Relaxed structures: Fm-3m SrTe(100) on Pnma SrCaSi(100)

2 cells of SrTe(100) on 1 of SrCaSi(100), with [011] along [010]; the film is strained by +4.0% and −3.6% in the plane and +0.2% along its normal. The learned potential PET-MAD placed the film on the substrate, for up to three pairs of terminations. DFT then relaxed up to 6 Å on each side of the interface, with the rest of the substrate held and the rest of the film rigid, and the same atoms of each slab alone.

The interface (12 Ca, 12 Si, 24 Sr and 12 Te atoms), relaxed in r2SCAN+rVV10:
60
Lattice="4.911 0 0 0 9.1053 0 0 0 56" pbc="T T F"
Sr 1.228 7.402 6.669
Ca 1.222 3.647 7.301
Si 3.684 5.574 7.913
Si 1.226 0.948 8.489
Ca 3.684 8.548 9.065
Sr 3.685 2.92 10.022
Sr 1.229 6.197 10.396
Ca 1.227 0.663 11.476
Si 3.683 8.139 12.11
Si 1.228 3.587 12.383
Ca 3.683 5.227 13.071
Sr 3.683 1.633 14.09
Sr 1.228 7.472 14.436
Ca 1.228 3.878 15.455
Si 3.683 5.519 16.143
Si 1.228 0.966 16.416
Ca 3.683 8.431 17.104
Sr 3.683 2.92 18.123
Sr 1.228 6.186 18.469
Ca 1.228 0.674 19.488
Si 3.683 8.139 20.177
Si 1.228 3.587 20.449
Ca 3.683 5.227 21.137
Sr 3.683 1.633 22.157
Sr 1.228 7.472 22.502
Ca 1.228 3.878 23.521
Si 3.683 5.519 24.21
Si 1.228 0.966 24.482
Ca 3.683 8.4 25.149
Sr 3.683 2.927 26.164
Sr 1.228 6.129 26.673
Ca 1.228 0.525 27.528
Si 3.683 8.114 28.123
Si 1.229 3.543 28.796
Ca 3.684 5.477 29.465
Sr 3.684 1.727 29.74
Sr 1.231 3.569 32.542
Sr 1.232 8.09 32.534
Te 3.687 5.825 32.623
Te 3.687 1.243 32.842
Te 1.232 8.081 35.94
Sr 3.688 1.263 36.047
Te 1.232 3.545 35.956
Sr 3.688 5.812 35.962
Te 3.688 1.262 39.308
Sr 1.233 3.538 39.308
Te 3.688 5.815 39.308
Sr 1.233 8.091 39.308
Sr 3.688 1.262 42.653
Te 1.233 3.538 42.653
Sr 3.688 5.815 42.653
Te 1.233 8.091 42.653
Te 3.691 1.266 45.956
Sr 1.24 3.542 46
Te 3.691 5.819 45.956
Sr 1.24 8.095 46
Sr 3.694 1.266 49.213
Sr 3.694 5.818 49.213
Te 1.237 3.543 49.338
Te 1.237 8.096 49.338

The strained slab of Fm-3m SrTe(100) alone (12 Sr and 12 Te atoms), relaxed in r2SCAN+rVV10:
24
Lattice="4.911 0 0 0 9.1053 0 0 0 30.24" pbc="T T F"
Te 3.691 1.268 6.763
Te 3.691 5.821 6.763
Sr 1.237 3.543 6.888
Sr 1.237 8.095 6.888
Sr 3.69 1.265 10.1
Te 1.233 3.542 10.143
Sr 3.69 5.818 10.1
Te 1.233 8.095 10.143
Te 3.688 1.264 13.447
Sr 1.232 3.54 13.447
Te 3.688 5.816 13.447
Sr 1.232 8.093 13.447
Sr 3.688 1.264 16.792
Te 1.232 3.54 16.792
Sr 3.688 5.816 16.792
Te 1.232 8.093 16.792
Te 3.69 1.268 20.095
Sr 1.239 3.544 20.139
Te 3.69 5.82 20.095
Sr 1.239 8.097 20.139
Sr 3.693 1.267 23.352
Sr 3.693 5.82 23.352
Te 1.236 3.545 23.477
Te 1.236 8.098 23.477
